Relaxed structures: Pnma LaYO3(100) on Ibam SiS2(010)

2 cells of LaYO3(100) on 3 of SiS2(010), with [001] along [100]; the film is strained by −2.4% and −4.9% in the plane and +3.1% along its normal. The learned potential PET-MAD placed the film on the substrate, for up to three pairs of terminations. DFT then relaxed up to 6 Å on each side of the interface, with the rest of the substrate held and the rest of the film rigid, and the same atoms of each slab alone.

The interface (24 La, 72 O, 48 S, 24 Si and 24 Y atoms), relaxed in r2SCAN+rVV10:
192
Lattice="0 5.5796 0 -16.5736 0 0 0 0 50.4" pbc="T T F"
S -13.813 1.646 7.065
S -8.289 1.646 7.065
S -2.764 1.646 7.065
S -11.052 3.941 7.069
S -5.527 3.941 7.069
S -0.003 3.941 7.069
Si -15.195 2.792 8.219
Si -12.433 2.793 8.219
Si -9.671 2.792 8.219
Si -6.908 2.793 8.219
Si -4.146 2.792 8.219
Si -1.384 2.793 8.219
S -11.052 1.631 9.355
S -5.527 1.631 9.355
S -0.002 1.631 9.355
S -13.814 3.947 9.36
S -8.29 3.947 9.36
S -2.765 3.947 9.36
S -13.811 1.167 11.929
S -8.287 1.167 11.929
S -2.762 1.167 11.929
S -11.049 4.412 11.929
S -5.524 4.412 11.929
S 0 4.412 11.929
Si -15.193 0 13.057
Si -12.43 0 13.057
Si -9.668 0 13.057
Si -6.906 0 13.057
Si -4.143 0 13.057
Si -1.381 0 13.057
S -11.049 1.167 14.185
S -5.524 1.167 14.185
S 0 1.167 14.185
S -13.811 4.412 14.185
S -8.287 4.412 14.185
S -2.762 4.412 14.185
S -13.811 1.623 16.676
S -8.287 1.623 16.676
S -2.762 1.623 16.676
S -11.049 3.957 16.676
S -5.524 3.957 16.676
S 0 3.957 16.676
Si -15.193 2.79 17.804
Si -12.43 2.79 17.804
Si -9.668 2.79 17.804
Si -6.906 2.79 17.804
Si -4.143 2.79 17.804
Si -1.381 2.79 17.804
S -11.049 1.623 18.932
S -5.524 1.623 18.932
S 0 1.623 18.932
S -13.811 3.957 18.932
S -8.287 3.957 18.932
S -2.762 3.957 18.932
S -2.756 0.913 21.371
S -13.907 1.294 21.449
S -16.424 4.293 21.423
S -5.663 4.294 21.424
S -8.178 1.296 21.451
S -11.042 4.652 21.491
Si -4.125 5.313 22.507
Si -1.387 5.312 22.507
Si -15.193 0.02 22.582
Si -6.893 0.021 22.584
Si -12.407 0.29 22.592
Si -9.678 0.29 22.593
S -2.756 4.04 23.515
S -11.043 1.555 23.61
S -5.378 0.983 23.733
S -0.133 0.983 23.731
S -13.718 4.652 23.808
S -8.367 4.655 23.811
O -12.929 2.687 26.006
O -9.143 2.687 26.007
O -4.672 2.792 26.041
O -0.826 2.793 26.042
O -2.749 0.047 26.443
O -11.036 5.518 26.44
La -15.164 3.446 26.611
La -6.907 3.446 26.611
Y -13.013 0.714 26.884
Y -9.059 0.714 26.883
Y -4.734 0.767 26.897
Y -0.763 0.767 26.896
O -15.172 1.189 27.027
O -6.899 1.19 27.028
La -11.036 3.377 27.181
La -2.75 3.455 27.159
O -13.697 4.551 28.139
O -8.373 4.55 28.138
O -5.42 4.593 28.147
O -0.076 4.593 28.146
O -12.585 1.641 28.795
O -9.486 1.638 28.797
O -4.301 1.661 28.806
O -1.195 1.659 28.808
La -15.178 0.517 29.572
La -6.893 0.517 29.572
O -11.036 4.168 29.587
O -2.749 4.188 29.574
Y -13.101 3.452 29.994
Y -8.969 3.451 29.992
Y -4.814 3.467 29.988
Y -0.683 3.466 29.986
O -15.18 2.742 30.314
O -6.89 2.742 30.314
La -11.036 0.755 30.396
La -2.749 0.771 30.398
O -13.669 5.224 31.197
O -8.404 5.216 31.198
O -5.382 5.224 31.197
O -0.117 5.216 31.198
O -12.541 2.422 31.922
O -9.518 2.437 31.929
O -4.255 2.422 31.922
O -1.231 2.437 31.929
La -15.179 3.551 32.741
La -6.892 3.551 32.741
O -11.034 5.51 32.744
O -2.747 5.51 32.744
Y -13.105 0.653 33.128
Y -8.96 0.652 33.127
Y -4.819 0.653 33.128
Y -0.673 0.652 33.127
O -15.176 1.374 33.512
O -6.889 1.374 33.512
La -11.029 3.332 33.512
La -2.742 3.332 33.512
O -8.4 4.446 34.323
O -0.113 4.446 34.323
O -13.658 4.455 34.328
O -5.371 4.455 34.328
O -12.55 1.654 35.067
O -9.522 1.67 35.056
O -4.263 1.654 35.067
O -1.235 1.67 35.056
La -15.171 0.541 35.876
La -6.885 0.541 35.876
O -11.031 4.162 35.874
O -2.744 4.162 35.874
Y -13.104 3.441 36.259
Y -8.96 3.442 36.257
Y -4.817 3.441 36.259
Y -0.673 3.442 36.257
La -11.035 0.762 36.645
La -2.748 0.762 36.645
O -15.176 2.718 36.644
O -6.889 2.718 36.644
O -13.669 5.224 37.461
O -8.404 5.216 37.462
O -5.382 5.224 37.461
O -0.117 5.216 37.462
O -12.541 2.422 38.186
O -9.518 2.437 38.193
O -4.255 2.422 38.186
O -1.231 2.437 38.193
La -15.184 3.543 38.977
La -6.897 3.543 38.977
O -11.035 5.522 39.034
O -2.748 5.522 39.034
Y -13.115 0.668 39.405
Y -8.957 0.67 39.404
Y -4.828 0.668 39.405
Y -0.67 0.67 39.404
O -15.179 1.39 39.833
O -6.893 1.39 39.833
La -11.036 3.305 39.806
La -2.749 3.305 39.806
O -13.637 4.421 40.555
O -8.438 4.424 40.557
O -5.351 4.421 40.555
O -0.151 4.424 40.557
O -12.493 1.773 41.251
O -9.578 1.773 41.254
O -4.206 1.773 41.251
O -1.291 1.773 41.254
La -15.181 0.632 42.274
La -6.894 0.632 42.274
O -11.036 3.989 42.346
O -2.749 3.989 42.346
Y -13.205 3.542 42.452
Y -8.868 3.544 42.455
Y -4.918 3.542 42.452
Y -0.581 3.544 42.455
La -11.036 0.648 42.818
La -2.749 0.648 42.818
O -15.179 2.782 42.928
O -6.892 2.782 42.928
O -13.24 5.528 43.369
O -8.833 5.529 43.372
O -4.953 5.528 43.369
O -0.547 5.529 43.372

The strained slab of Pnma LaYO3(100) alone (24 La, 72 O and 24 Y atoms), relaxed in r2SCAN+rVV10:
120
Lattice="0 5.5796 0 -16.5736 0 0 0 0 30.72" pbc="T T F"
O -12.965 2.736 6.696
O -9.102 2.736 6.696
O -4.678 2.736 6.696
O -0.815 2.736 6.696
O -11.034 5.567 7.103
O -2.747 5.567 7.103
La -15.177 3.419 7.293
La -6.89 3.419 7.293
Y -13.007 0.739 7.568
Y -9.06 0.739 7.567
Y -4.72 0.739 7.568
Y -0.773 0.739 7.567
O -15.177 1.13 7.647
O -6.89 1.13 7.646
La -11.034 3.414 7.797
La -2.747 3.414 7.797
O -13.7 4.569 8.818
O -8.368 4.568 8.817
O -5.413 4.569 8.818
O -0.081 4.568 8.817
O -12.59 1.642 9.47
O -9.475 1.639 9.472
O -4.303 1.642 9.47
O -1.189 1.639 9.472
La -15.178 0.502 10.238
La -6.891 0.502 10.238
O -11.034 4.172 10.235
O -2.747 4.172 10.235
Y -13.094 3.451 10.653
Y -8.972 3.451 10.65
Y -4.808 3.451 10.653
Y -0.686 3.451 10.65
O -15.176 2.732 10.967
O -6.89 2.732 10.967
La -11.034 0.751 11.063
La -2.748 0.751 11.063
O -13.667 5.213 11.862
O -8.402 5.205 11.864
O -5.38 5.213 11.862
O -0.115 5.205 11.864
O -12.539 2.41 12.588
O -9.516 2.425 12.595
O -4.253 2.41 12.588
O -1.229 2.425 12.595
La -15.177 3.539 13.406
La -6.89 3.539 13.406
O -11.032 5.498 13.41
O -2.745 5.498 13.41
Y -13.103 0.641 13.794
Y -8.958 0.641 13.793
Y -4.817 0.641 13.794
Y -0.671 0.641 13.793
O -15.174 1.362 14.178
O -6.888 1.362 14.178
La -11.027 3.321 14.178
La -2.74 3.321 14.178
O -13.655 4.444 14.993
O -8.398 4.435 14.989
O -5.369 4.444 14.993
O -0.111 4.435 14.989
O -12.548 1.642 15.732
O -4.261 1.642 15.732
O -9.52 1.659 15.721
O -1.233 1.659 15.721
La -15.169 0.529 16.541
La -6.883 0.529 16.541
O -11.029 4.151 16.54
O -2.742 4.151 16.54
Y -13.102 3.43 16.925
Y -8.958 3.43 16.923
Y -4.815 3.43 16.925
Y -0.671 3.43 16.923
La -11.033 0.751 17.311
La -2.746 0.751 17.311
O -15.174 2.707 17.31
O -6.887 2.707 17.31
O -13.667 5.213 18.126
O -8.402 5.205 18.128
O -5.38 5.213 18.126
O -0.115 5.205 18.128
O -12.539 2.41 18.852
O -9.516 2.425 18.859
O -4.253 2.41 18.852
O -1.229 2.425 18.859
La -15.182 3.532 19.642
La -6.895 3.532 19.642
O -11.033 5.511 19.7
O -2.746 5.511 19.7
Y -13.113 0.657 20.07
Y -8.955 0.659 20.069
Y -4.826 0.657 20.07
Y -0.668 0.659 20.069
O -15.177 1.379 20.499
O -6.891 1.379 20.499
La -11.034 3.293 20.472
La -2.747 3.293 20.472
O -13.635 4.41 21.221
O -8.435 4.413 21.222
O -5.349 4.41 21.221
O -0.149 4.413 21.222
O -12.491 1.762 21.916
O -9.576 1.761 21.919
O -4.204 1.762 21.916
O -1.289 1.761 21.919
La -15.179 0.621 22.94
La -6.892 0.621 22.94
O -11.034 3.977 23.012
O -2.747 3.977 23.012
Y -13.203 3.53 23.118
Y -8.866 3.533 23.121
Y -4.916 3.53 23.118
Y -0.579 3.533 23.121
La -11.034 0.637 23.484
La -2.747 0.637 23.484
O -15.177 2.771 23.594
O -6.89 2.771 23.594
O -13.238 5.517 24.034
O -8.831 5.518 24.037
O -4.951 5.517 24.034
O -0.545 5.518 24.037
